Relaxed structures: Fm-3m Rh(100) on P4/mmm FeNi(001)

4 cells of Rh(100) on 5 of FeNi(001), with [01-1] along [120]; the film is strained by +4.1% and +4.1% in the plane and −3.6% along its normal. The learned potential PET-MAD placed the film on the substrate, for up to three pairs of terminations. DFT then relaxed up to 6 Å on each side of the interface, with the rest of the substrate held and the rest of the film rigid, and the same atoms of each slab alone.

The interface (Fe20Ni20Rh28), relaxed in r2SCAN+rVV10:
68
Lattice="2.4979 4.9959 0 -4.9959 2.4979 0 0 0 38.4" pbc="T T F"
Ni 0 0 6.584
Ni -2.498 2.498 6.584
Ni 0 2.498 6.584
Ni -2.498 4.996 6.584
Ni 0 4.996 6.584
Fe -1.249 1.249 8.352
Fe -3.747 3.747 8.352
Fe -1.249 3.747 8.352
Fe 1.249 3.747 8.352
Fe -1.249 6.245 8.352
Ni 0 0 10.12
Ni -2.498 2.498 10.12
Ni 0 2.498 10.12
Ni -2.498 4.996 10.12
Ni 0 4.996 10.12
Fe -1.249 1.249 11.888
Fe -3.747 3.747 11.888
Fe -1.249 3.747 11.888
Fe 1.249 3.747 11.888
Fe -1.249 6.245 11.888
Ni 0 0 13.656
Ni -2.498 2.498 13.656
Ni 0 2.498 13.656
Ni -2.498 4.996 13.656
Ni 0 4.996 13.656
Fe -1.24 1.254 15.421
Fe -3.743 3.739 15.422
Fe -1.25 3.747 15.448
Fe 1.243 3.755 15.42
Fe -1.257 6.24 15.421
Ni -2.512 2.465 17.193
Ni 0.031 2.487 17.194
Ni -2.532 5.013 17.194
Ni 0.014 5.027 17.195
Ni 2.497 4.994 17.215
Fe -1.257 3.75 18.765
Fe -1.17 1.321 19.001
Fe -3.681 3.675 18.992
Fe 1.171 3.819 19.015
Fe -1.313 6.172 19.005
Rh -2.463 7.469 20.965
Rh -1.205 3.711 21.075
Rh -3.704 4.968 21.062
Rh 0.035 6.21 21.063
Rh -0.562 1.835 22.827
Rh -3.089 3.069 22.826
Rh 0.672 4.363 22.827
Rh -1.856 5.596 22.826
Rh -1.209 3.716 24.649
Rh -3.707 4.964 24.652
Rh 0.041 6.213 24.652
Rh -2.457 7.461 24.655
Rh -0.585 1.842 26.475
Rh -3.082 3.091 26.475
Rh 0.664 4.34 26.475
Rh -1.833 5.589 26.475
Rh -1.21 3.716 28.301
Rh -3.708 4.965 28.301
Rh 0.039 6.214 28.301
Rh -2.459 7.463 28.301
Rh -0.587 1.84 30.134
Rh -3.084 3.089 30.134
Rh 0.662 4.338 30.134
Rh -1.835 5.587 30.134
Rh -1.208 3.712 31.834
Rh -3.706 4.961 31.834
Rh 0.041 6.21 31.834
Rh -2.457 7.459 31.834

The strained slab of Fm-3m Rh(100) alone (Rh28), relaxed in r2SCAN+rVV10:
28
Lattice="2.4979 4.9959 0 -4.9959 2.4979 0 0 0 24" pbc="T T F"
Rh -1.21 3.717 6.623
Rh -3.708 4.966 6.623
Rh 0.039 6.215 6.623
Rh -2.459 7.464 6.623
Rh -0.585 1.843 8.345
Rh -3.083 3.092 8.345
Rh 0.664 4.341 8.345
Rh -1.834 5.59 8.345
Rh -1.21 3.717 10.172
Rh -3.708 4.966 10.172
Rh 0.039 6.215 10.172
Rh -2.459 7.464 10.172
Rh -0.585 1.844 11.999
Rh -3.083 3.093 11.999
Rh 0.664 4.342 11.999
Rh -1.834 5.591 11.999
Rh -1.21 3.718 13.825
Rh -3.708 4.967 13.825
Rh 0.039 6.216 13.825
Rh -2.459 7.465 13.825
Rh -0.587 1.842 15.657
Rh -3.085 3.091 15.657
Rh 0.662 4.34 15.657
Rh -1.836 5.589 15.657
Rh -1.209 3.714 17.358
Rh -3.707 4.963 17.358
Rh 0.04 6.212 17.358
Rh -2.458 7.461 17.358
